Relaxed surfaces of TlSc3Os2 (P-3m1)

Miller indices refer to the conventional cell with roughly a = 4.7 Å, c = 5.8 Å. A slab's termination, or an adsorbate's site, needn't be the most stable one. Unless it was free, the lattice is the bulk crystal's, which may come from another functional.

A (02-21) slab (24 Os, 36 Sc and 12 Tl atoms), relaxed in r2SCAN:
72
Lattice="9.3093 0 0 -2.3273 12.3083 0 0 0 26.3327" pbc="T T F"
Tl 0.024 2.032 6.511
Sc 2.346 0.261 7.863
Sc 6.969 0.282 7.868
Os 7.054 2.76 8.425
Sc 4.641 4.786 8.383
Sc 0.011 4.869 8.418
Os 2.272 2.729 8.464
Sc 2.337 9.672 8.531
Sc 6.973 9.693 8.501
Tl 2.341 6.73 9.135
Tl 6.966 6.728 9.101
Os 4.673 2.492 9.247
Os -0.005 2.536 9.395
Os -0.003 10.695 9.519
Os 4.659 10.714 9.523
Sc -0.007 8.173 10.255
Sc 4.662 8.195 10.302
Sc 2.318 12.035 10.273
Sc 6.993 12.02 10.303
Sc 2.351 4.137 10.564
Sc 6.959 4.141 10.558
Tl 2.333 1.265 11.119
Tl 6.975 1.258 11.053
Os 0.001 5.39 11.193
Os 4.655 5.419 11.181
Os 2.325 9.433 11.255
Os 6.986 9.434 11.255
Sc 4.663 2.77 12.248
Sc 2.343 6.663 12.216
Sc 6.967 6.67 12.21
Sc 0.007 10.854 12.248
Sc 4.649 10.87 12.247
Sc -0.008 2.77 12.3
Tl 0.003 8.108 13.13
Os 2.323 12.229 13.097
Os 6.987 12.213 13.102
Os 2.332 4.04 13.235
Os 6.977 4.056 13.231
Tl 4.652 8.161 13.203
Sc 6.99 1.191 14.033
Sc 2.319 1.191 14.085
Sc 0.006 5.399 14.086
Sc 4.648 5.415 14.085
Sc 2.311 9.606 14.117
Sc 6.997 9.599 14.123
Os 2.33 6.836 15.078
Os 6.978 6.835 15.078
Os 4.653 10.879 15.14
Tl 4.649 2.696 15.213
Os 0 10.85 15.152
Tl 0.007 2.703 15.279
Sc 2.304 12.132 15.769
Sc 7.005 12.128 15.775
Sc 6.971 4.249 16.03
Sc -0.007 8.074 16.031
Sc 2.337 4.234 16.06
Sc 4.662 8.095 16.078
Os -0.004 5.555 16.809
Os 4.657 5.573 16.814
Os 6.987 1.424 16.938
Os 2.309 1.468 17.085
Tl 2.314 9.539 17.198
Tl 6.998 9.541 17.231
Sc 2.318 6.597 17.802
Sc 6.991 6.576 17.832
Os -0.072 1.2 17.908
Os 4.71 1.231 17.868
Sc 4.643 11.4 17.915
Sc 0.013 11.483 17.949
Sc 0.013 3.678 18.464
Sc 4.636 3.7 18.47
Tl 6.957 1.928 19.822

A (0001) slab (12 Os, 18 Sc and 6 Tl atoms), relaxed in r2SCAN:
36
Lattice="4.6546 0 0 0 8.0621 0 0 0 32.3442" pbc="T T F"
Tl 0 0.041 7.415
Sc 0 2.815 8.622
Sc 2.327 6.587 8.652
Os 2.327 1.311 9.424
Os 0 5.396 9.536
Sc 0 0.017 10.317
Sc 2.327 4.005 10.309
Os 0 2.694 11.31
Os 2.327 6.714 11.359
Sc 2.327 1.335 12.093
Sc 0 5.385 12.159
Tl 0 0.028 13.272
Tl 2.327 4.007 13.251
Sc 0 2.696 14.419
Sc 2.327 6.711 14.395
Os 2.327 1.344 15.185
Os 0 5.376 15.198
Sc 2.327 4.034 16.17
Sc 0 8.06 16.174
Os 2.327 6.717 17.147
Os 0 2.687 17.159
Sc 2.327 1.335 17.925
Sc 0 5.382 17.949
Tl 0 0.024 19.093
Tl 2.327 4.003 19.072
Sc 2.327 6.708 20.185
Sc 0 2.696 20.252
Os 2.327 1.337 21.034
Os 0 5.38 20.985
Sc 0 0.026 22.035
Sc 2.327 4.014 22.027
Os 2.327 6.697 22.808
Os 0 2.72 22.92
Sc 2.327 1.216 23.722
Sc 0 5.506 23.692
Tl 2.327 3.99 24.929

A (11-22) slab (12 Os, 18 Sc and 6 Tl atoms), relaxed in r2SCAN:
36
Lattice="7.4483 0 0 0 8.0621 0 0 0 25.4052" pbc="T T F"
Tl 5.591 4.834 7.064
Sc 2.662 5.949 7.765
Sc 6.641 7.677 7.996
Os 6.437 2.453 8.422
Sc 4.121 1.335 8.802
Os 0.288 5.387 8.91
Sc 1.35 2.971 9.246
Os 4.589 6.773 9.43
Tl 1.646 8.047 9.603
Sc 5.186 4.158 9.981
Os 6.194 1.402 10.574
Sc 2.502 5.407 10.747
Sc 6.824 6.744 11.119
Os 3.216 2.674 11.183
Sc 3.887 0.018 11.766
Tl 0.127 3.953 11.804
Sc 1.099 1.285 12.385
Os 4.663 5.39 12.404
Sc 5.248 2.746 13.02
Os 1.684 6.703 13.002
Tl 6.219 0.078 13.601
Sc 2.46 4.013 13.639
Os 3.13 1.357 14.223
Sc 6.971 5.349 14.286
Sc 3.844 6.686 14.658
Os 0.153 2.629 14.831
Sc 1.161 7.935 15.425
Tl 4.701 4.047 15.803
Os 1.758 5.32 15.975
Sc 4.996 1.06 16.159
Os 6.058 6.706 16.495
Sc 2.225 2.696 16.604
Os 7.357 1.578 16.983
Sc 7.154 4.416 17.409
Sc 3.685 6.144 17.64
Tl 0.755 7.259 18.341

A (11-21) slab (20 Os, 30 Sc and 10 Tl atoms), relaxed in r2SCAN:
60
Lattice="7.4483 0 0 1.2782 13.5587 0 0 0 25.7034" pbc="T T F"
Tl 0.606 1.784 7.114
Tl 5.156 9.45 7.513
Sc 4.027 3.494 7.895
Sc 8.126 10.531 8.105
Os 2.964 1.096 8.483
Os 7.342 8.025 8.545
Sc 6.506 5.497 8.67
Sc 3.575 12.114 8.715
Os 6.068 2.686 9.03
Os 2.827 9.486 9.015
Sc 5.289 0.023 9.078
Sc 2.232 6.841 9.102
Tl 1.484 3.986 9.471
Sc 0.876 1.019 10.037
Sc 5.234 7.913 10.088
Os 4.422 5.127 10.262
Os 1.352 11.908 10.29
Sc 3.718 2.378 10.742
Sc 8.02 9.146 10.823
Os 7.443 6.423 11.111
Os 4.358 13.209 11.099
Sc 3.591 10.497 11.318
Sc 6.623 3.765 11.379
Tl 5.964 0.83 11.815
Sc 6.6 11.577 11.846
Tl 2.811 7.653 11.874
Sc 2.358 4.857 12.146
Os 1.49 2.229 12.488
Os 5.857 8.966 12.524
Sc 5.19 6.288 12.853
Sc 2.082 13 12.85
Os 4.503 3.501 13.215
Os 1.415 10.323 13.179
Sc 3.636 0.873 13.558
Tl 4.461 11.636 13.829
Tl 7.478 4.899 13.888
Sc 8.121 7.712 13.857
Sc 6.819 1.964 14.325
Sc 3.681 8.791 14.385
Os 2.914 6.079 14.605
Os 7.277 12.865 14.592
Sc 6.701 10.142 14.881
Sc 2.276 3.352 14.961
Os 1.572 0.602 15.441
Os 5.92 7.38 15.414
Sc 2.038 11.376 15.616
Sc 5.118 4.711 15.666
Tl 4.51 1.744 16.233
Sc 0.705 5.706 16.626
Sc 5.04 12.447 16.601
Os 7.374 3.044 16.674
Os 4.445 9.802 16.689
Sc 6.936 0.233 17.034
Sc 3.697 7.175 16.988
Os 3.03 4.634 17.22
Os 7.378 11.263 17.158
Sc 6.594 8.758 17.598
Sc 1.966 2.236 17.808
Tl 2.117 9.839 18.19
Tl 5.388 3.946 18.59

A (0001) slab (6 Os, 9 Sc and 3 Tl atoms), relaxed in r2SCAN with the first 8 atoms held:
18
Lattice="4.6546 0 0 -2.3273 4.031 0 0 0 31.2076" pbc="T T F"
Sc 2.327 1.344 12.128
Tl 0 0 13.265
Sc 0 2.687 14.401
Os 2.327 1.344 15.193
Sc 0 0 16.172
Os 0 2.687 17.151
Sc 2.327 1.344 17.943
Tl 0 0 19.079
Tl 0 0 7.237
Sc 0 2.687 8.677
Os 2.327 1.344 9.461
Sc 0 0 10.311
Os 0 2.687 11.352
Sc 0 2.687 20.199
Os 2.327 1.344 20.995
Sc 0 0 22.044
Os 0 2.687 22.795
Sc 2.327 1.344 23.661

A (10-11) slab (20 Os, 30 Sc and 10 Tl atoms), relaxed in r2SCAN:
60
Lattice="4.6546 0 0 0 14.1507 0 0 0 31.4642" pbc="T T F"
Sc 4.578 2.117 7.583
Tl 2.25 9.658 7.581
Tl 2.25 4.673 7.818
Sc 4.578 7.196 7.767
Sc 2.25 13.777 7.965
Os 2.25 2.151 8.966
Os 4.578 9.306 9.149
Os 2.25 7.078 9.185
Os 4.578 0.15 9.27
Sc 4.578 11.95 10.525
Sc 4.578 2.457 10.596
Sc 2.25 9.462 10.591
Sc 2.25 4.905 10.788
Sc 4.578 6.995 10.755
Sc 2.25 14.116 10.872
Tl 4.578 9.502 12.314
Os 2.25 11.831 12.344
Os 4.578 0.074 12.402
Tl 2.25 2.435 12.421
Os 4.578 4.765 12.411
Os 2.25 7.164 12.402
Sc 4.578 7.057 13.949
Sc 4.578 11.901 13.966
Sc 2.25 14.106 13.965
Sc 2.25 4.833 14.057
Sc 2.25 9.681 14.101
Sc 4.578 2.617 14.17
Tl 4.578 0.14 15.697
Os 2.25 2.495 15.696
Os 4.578 4.871 15.739
Tl 2.25 7.216 15.697
Os 4.578 9.56 15.655
Os 2.25 11.936 15.697
Sc 4.578 11.814 17.223
Sc 2.25 4.75 17.293
Sc 2.25 9.599 17.336
Sc 2.25 0.325 17.428
Sc 4.578 2.531 17.428
Sc 4.578 7.374 17.444
Os 4.578 0.207 18.992
Os 2.25 2.601 19.05
Os 2.25 7.267 18.992
Os 4.578 9.666 18.983
Tl 2.25 11.996 18.973
Tl 4.578 4.929 19.079
Sc 2.25 0.316 20.522
Sc 4.578 7.437 20.639
Sc 2.25 9.526 20.606
Sc 2.25 4.969 20.803
Sc 4.578 11.975 20.797
Sc 4.578 2.481 20.869
Os 4.578 0.13 22.123
Os 4.578 5.125 22.245
Os 2.25 7.353 22.209
Os 2.25 12.28 22.428
Sc 2.25 0.655 23.429
Sc 4.578 7.236 23.626
Tl 2.25 9.758 23.576
Tl 2.25 4.773 23.812
Sc 4.578 12.314 23.81

A (11-20) slab (10 Os, 15 Sc and 5 Tl atoms), relaxed in r2SCAN:
30
Lattice="5.8147 0 0 0 8.0621 0 0 0 24.2093" pbc="T T F"
Tl 0 0 7.249
Sc 4.533 2.815 7.368
Sc 1.282 5.247 7.368
Sc 2.907 0 7.56
Os 1.922 2.593 7.649
Os 3.892 5.469 7.649
Sc 1.085 1.325 9.755
Os 3.89 1.361 9.751
Tl 0 4.031 9.793
Sc 2.907 4.031 9.831
Os 1.925 6.701 9.751
Sc 4.729 6.738 9.755
Tl 0 0 12.105
Sc 2.907 0 12.105
Os 1.922 2.672 12.105
Sc 4.685 2.68 12.105
Sc 1.13 5.382 12.105
Os 3.893 5.39 12.105
Tl 0 4.031 14.417
Sc 2.907 4.031 14.379
Sc 1.085 1.325 14.454
Os 3.89 1.361 14.459
Os 1.925 6.701 14.459
Sc 4.729 6.738 14.454
Sc 2.907 0 16.65
Os 1.922 2.593 16.56
Os 3.892 5.469 16.56
Sc 4.533 2.815 16.842
Sc 1.282 5.247 16.842
Tl 0 0 16.96

A (20-21) slab (12 Os, 18 Sc and 6 Tl atoms), relaxed in r2SCAN with the first 15 atoms held:
36
Lattice="4.6546 0 0 2.3273 12.3083 0 0 0 27.5409" pbc="T T F"
Os 4.655 6.436 11.573
Sc 2.327 11.622 11.948
Tl 2.327 4.174 12.211
Sc 4.655 9.034 12.473
Os 4.655 1.912 12.849
Sc 2.327 6.921 13.163
Os 4.655 11.93 13.477
Sc 4.655 4.808 13.853
Tl 2.327 9.668 14.115
Sc 2.327 2.22 14.378
Os 4.655 7.406 14.753
Sc 4.655 0.107 15.067
Os 2.327 5.116 15.382
Sc 4.655 10.302 15.757
Tl 4.655 2.854 16.02
Sc 4.655 2.701 7.621
Sc 2.327 0.68 8.223
Tl 4.655 5.486 8.249
Os 2.327 3.159 9.016
Sc 4.655 8.167 9.524
Os 4.655 1.036 9.632
Sc 2.327 6.093 10.034
Tl 4.655 10.953 10.246
Sc 4.655 3.57 10.554
Os 2.327 8.631 10.95
Sc 2.327 1.417 11.268
Sc 2.327 7.848 16.358
Os 2.327 0.693 16.652
Sc 4.655 5.696 16.761
Os 2.327 10.589 17.207
Sc 2.327 3.616 17.71
Sc 4.655 0.71 18.14
Os 2.327 6.184 18.446
Sc 4.655 8.178 18.657
Tl 4.655 11.159 18.813
Os 4.655 5.753 19.245

A (11-23) slab (28 Os, 42 Sc and 14 Tl atoms), relaxed in r2SCAN:
84
Lattice="9.9402 0 0 3.4014 14.7388 0 0 0 25.3256" pbc="T T F"
Sc 1.724 0.291 7.617
Sc 8.483 0.633 7.757
Sc 5.607 8.062 7.764
Tl 3.109 6.234 7.857
Tl 9.704 13.357 7.924
Tl 10.7 8.561 8.308
Tl 4.265 1.388 8.491
Os 9.943 5.873 8.516
Os 3.496 13.38 8.534
Os 7.319 6.14 8.635
Os 6.891 13.234 8.583
Sc 1.879 3.612 8.913
Sc 5.439 4.099 8.913
Sc 8.497 3.632 8.971
Sc 5.11 11.158 9.02
Sc 8.512 10.765 9.077
Sc 11.899 11.213 9.061
Os 6.825 1.557 9.633
Os 3.543 8.9 9.605
Os 10.113 1.496 9.696
Os 6.742 8.925 9.892
Sc 5.089 6.72 10.406
Sc 1.91 6.742 10.517
Sc 8.682 6.957 10.532
Sc 11.708 14.009 10.467
Sc 5.276 14.088 10.473
Sc 8.522 14.058 10.599
Os 3.481 4.496 11.032
Os 6.823 4.538 11.147
Tl 10.196 4.461 11.18
Os 10.1 11.815 11.188
Os 3.466 11.852 11.241
Tl 6.889 11.747 11.31
Sc 5.089 2.308 11.654
Sc 8.341 2.255 11.786
Sc 4.982 9.621 11.84
Sc 11.693 9.639 11.76
Sc 2.023 2.261 11.906
Sc 8.659 9.661 12.108
Os 6.705 0.078 12.635
Os 3.397 7.432 12.59
Os 3.5 0.039 12.691
Tl 0.132 0.059 12.663
Tl 6.803 7.428 12.663
Os 10.208 7.424 12.735
Sc 4.947 5.195 13.218
Sc 11.583 12.595 13.419
Sc 8.624 5.235 13.486
Sc 5.265 12.601 13.54
Sc 1.912 5.217 13.566
Sc 8.517 12.548 13.671
Tl 6.717 3.109 14.015
Os 3.506 3.041 14.138
Os 10.14 3.004 14.084
Tl 3.41 10.395 14.145
Os 6.783 10.318 14.178
Os 10.124 10.36 14.293
Sc 5.084 0.798 14.727
Sc 4.924 7.899 14.794
Sc 11.695 8.114 14.808
Sc 1.898 0.847 14.859
Sc 8.33 0.768 14.853
Sc 8.517 8.136 14.92
Os 6.863 5.931 15.434
Os 3.493 13.36 15.63
Os 10.062 5.956 15.72
Os 6.78 13.299 15.692
Sc 5.094 4.091 16.249
Sc 1.707 3.643 16.265
Sc 8.496 3.698 16.305
Sc 8.166 10.757 16.413
Sc 5.109 11.224 16.355
Sc 11.727 11.244 16.412
Os 6.715 1.622 16.743
Os 6.287 8.716 16.691
Os 10.109 1.476 16.792
Os 3.663 8.983 16.81
Tl 9.34 13.468 16.835
Tl 2.906 6.295 17.018
Tl 3.902 1.499 17.402
Tl 10.497 8.622 17.469
Sc 7.999 6.794 17.562
Sc 5.123 14.223 17.569
Sc 11.881 14.565 17.709

A (01-13) slab (24 Os, 36 Sc and 12 Tl atoms), relaxed in r2SCAN:
72
Lattice="9.3093 0 0 -2.3273 13.4184 0 0 0 25.3808" pbc="T T F"
Tl 6.984 13.114 7.266
Sc 0.207 11.557 8
Sc 4.45 11.555 7.995
Sc -0.308 8.485 8.195
Sc 4.958 8.495 8.199
Os 6.992 10.293 8.229
Os 2.335 9.654 8.428
Sc 0.16 5.307 8.823
Sc 4.479 5.324 8.809
Os 2.304 7.197 8.836
Tl 2.346 3.317 8.924
Os 6.973 6.753 8.931
Tl 6.955 3.669 8.993
Sc 4.707 1.653 9.499
Sc -0.061 1.784 9.586
Os 6.972 0.209 9.819
Os 2.336 0.258 9.801
Sc 6.986 12.13 10.034
Sc 2.327 12.057 10.103
Os 0.005 10.463 10.403
Os 4.653 10.458 10.402
Sc 6.981 8.9 10.547
Sc 2.33 8.902 10.834
Tl -0.008 7.226 10.959
Tl 4.666 7.221 10.968
Os 0.006 3.984 11.428
Os 4.645 3.973 11.396
Sc 2.329 5.496 11.381
Sc 6.981 5.514 11.392
Sc 2.352 2.358 11.727
Sc 6.951 2.366 11.725
Os 4.66 0.74 12.043
Os -0.009 0.802 12.054
Sc -0.017 12.612 12.223
Sc 4.67 12.594 12.244
Tl 6.995 10.812 12.586
Tl 2.314 10.985 12.795
Sc 4.639 9.204 13.137
Sc 0.017 9.185 13.158
Os 2.336 7.576 13.327
Os 6.976 7.639 13.338
Sc -0.025 6.021 13.654
Sc 4.686 6.013 13.656
Sc -0.001 2.883 14
Sc 4.655 2.865 13.989
Os 2.322 4.394 13.953
Os 6.992 4.406 13.985
Tl 2.335 1.153 14.422
Tl 6.97 1.158 14.413
Sc 6.98 12.895 14.547
Sc 2.328 12.897 14.833
Os -0.005 11.334 14.978
Os 4.656 11.339 14.979
Sc 2.323 9.667 15.347
Sc 6.983 9.741 15.278
Os -0.008 8.121 15.58
Os 4.665 8.17 15.562
Sc 2.388 6.595 15.795
Sc 6.93 6.726 15.882
Os 4.664 1.626 16.45
Tl 4.681 4.71 16.388
Os 0.023 1.182 16.544
Tl -0.018 5.062 16.457
Sc 2.168 3.072 16.558
Sc 7.158 3.055 16.572
Os 6.975 12.143 16.953
Os 2.318 11.504 17.152
Sc 0.308 13.313 17.185
Sc 4.351 13.303 17.182
Sc -0.207 10.24 17.381
Sc 4.859 10.243 17.386
Tl 2.325 8.683 18.115

A (21-33) slab (36 Os, 54 Sc and 18 Tl atoms), relaxed in r2SCAN:
108
Lattice="12.315 0 0 1.7593 14.7923 0 0 0 25.6804" pbc="T T F"
Tl 11.319 14.443 6.923
Sc 1.564 12.684 7.638
Tl 10.102 8.91 7.686
Tl 12.175 3.128 7.892
Tl 13.298 9.822 7.949
Sc 2.57 7.413 8.023
Sc 1.545 0.547 8.12
Os 8.248 6.383 8.116
Os 8.825 13.789 8.101
Os 10.715 5.559 8.296
Sc 2.945 3.401 8.406
Sc 3.988 10.526 8.424
Os 11.534 11.985 8.576
Sc 6.124 13.602 8.61
Sc 5.445 6.147 8.717
Os 11.452 0.017 8.993
Os 12.303 7.276 8.963
Sc 6.273 1.176 9.063
Sc 7.209 8.594 9.119
Sc 8.992 11.603 9.297
Sc 8.103 4.274 9.386
Os 3.498 12.973 9.525
Os 2.733 5.571 9.77
Os 3.499 1.039 9.904
Os 4.448 8.356 9.937
Sc 10.604 14.413 9.91
Sc 9.756 7.086 10.15
Tl 6.21 11.176 10.246
Tl 5.214 3.688 10.255
Sc 10.536 2.158 10.366
Sc 11.521 9.661 10.368
Sc 12.335 5.056 10.493
Sc 13.244 12.438 10.544
Os 7.892 13.9 10.849
Os 7.094 6.511 10.871
Sc 0.833 0.624 11.043
Sc 1.798 8.029 10.992
Os 7.909 1.916 11.208
Os 8.839 9.354 11.267
Sc 2.523 3.175 11.464
Sc 3.474 10.576 11.466
Sc 4.418 6.199 11.726
Sc 5.255 13.62 11.652
Tl 9.635 4.679 11.824
Tl 10.571 12.123 11.777
Os 10.58 0.062 12.113
Sc 5.248 1.462 12.16
Os 11.54 7.501 12.165
Sc 6.181 8.933 12.194
Os 12.25 2.858 12.464
Os 13.218 10.258 12.495
Sc 6.962 4.08 12.624
Sc 7.902 11.522 12.694
Tl 1.759 5.649 12.84
Tl 2.639 13.046 12.84
Sc 9.691 14.569 12.987
Sc 8.871 7.219 13.056
Os 2.616 1.04 13.185
Os 3.584 8.44 13.217
Sc 9.653 2.366 13.487
Os 4.293 3.798 13.516
Sc 10.586 9.837 13.52
Os 5.254 11.237 13.567
Tl 6.198 6.62 13.856
Tl 7.021 13.968 13.904
Sc 11.415 5.099 13.954
Sc 12.338 12.471 14.028
Sc 12.36 0.723 14.215
Sc 0.995 8.124 14.217
Os 6.995 1.945 14.413
Os 7.925 9.383 14.472
Sc 2.686 10.675 14.638
Sc 1.721 3.27 14.688
Os 8.739 4.788 14.809
Os 9.701 12.191 14.831
Sc 4.349 13.653 15.137
Sc 3.498 6.243 15.187
Sc 4.313 1.638 15.313
Sc 5.298 9.141 15.314
Tl 9.623 0.123 15.434
Tl 10.619 7.611 15.425
Sc 6.078 4.213 15.53
Os 11.385 2.943 15.744
Os 12.334 10.259 15.777
Sc 6.989 11.678 15.771
Os 0.786 5.728 15.911
Os 1.78 13.119 16.156
Sc 7.731 7.025 16.295
Sc 8.601 14.488 16.383
Sc 8.625 2.705 16.561
Sc 9.561 10.123 16.617
Os 3.53 4.023 16.718
Os 4.382 11.282 16.688
Sc 10.389 5.151 16.963
Sc 11.469 12.489 17.07
Os 6.059 14.106 17.105
Sc 11.846 0.773 17.256
Sc 12.889 7.898 17.274
Os 5.118 5.74 17.384
Os 7.585 4.916 17.564
Sc 1.974 10.751 17.56
Os 8.768 12.302 17.58
Tl 2.535 1.477 17.731
Sc 0.948 3.886 17.657
Tl 3.659 8.171 17.789
Tl 5.732 2.389 17.994
Sc 3.714 13.407 18.042
Tl 6.274 11.648 18.758

A (10-10) slab (16 Os, 24 Sc and 8 Tl atoms), relaxed in r2SCAN:
48
Lattice="5.8147 0 0 0 9.3093 0 0 0 31.0242" pbc="T T F"
Tl 3.149 4.655 7.502
Sc 3.147 0 7.748
Sc 0.989 2.378 8.737
Sc 0.989 6.931 8.737
Os 3.718 2.263 8.917
Os 3.718 7.046 8.917
Sc 4.678 4.655 10.024
Os 1.939 0 10.11
Sc 4.856 0 10.09
Os 1.793 4.655 10.169
Sc 2.896 2.323 11.46
Tl 0 2.372 11.515
Tl 0 6.937 11.515
Sc 2.896 6.987 11.46
Sc 1.147 0 12.794
Os 3.904 0 12.819
Os 3.882 4.655 12.818
Sc 1.146 4.655 12.86
Os 1.923 2.324 14.175
Sc 4.669 2.338 14.167
Os 1.923 6.985 14.175
Sc 4.669 6.971 14.167
Sc 2.907 0 15.496
Tl 5.811 0 15.47
Sc 2.908 4.655 15.529
Tl 0.004 4.655 15.554
Os 3.892 2.331 16.849
Os 3.892 6.978 16.849
Sc 1.146 2.317 16.857
Sc 1.146 6.993 16.857
Os 1.932 0 18.206
Sc 4.668 0 18.165
Os 1.91 4.655 18.206
Sc 4.668 4.655 18.23
Tl 0 2.283 19.509
Tl 0 7.027 19.509
Sc 2.919 2.332 19.564
Sc 2.919 6.977 19.564
Os 4.022 0 20.855
Sc 0.959 4.655 20.934
Os 3.876 4.655 20.914
Sc 1.137 0 21.001
Os 2.097 2.392 22.107
Os 2.097 6.918 22.107
Sc 4.826 2.276 22.287
Sc 4.826 7.033 22.287
Sc 2.667 4.655 23.276
Tl 2.666 0 23.522
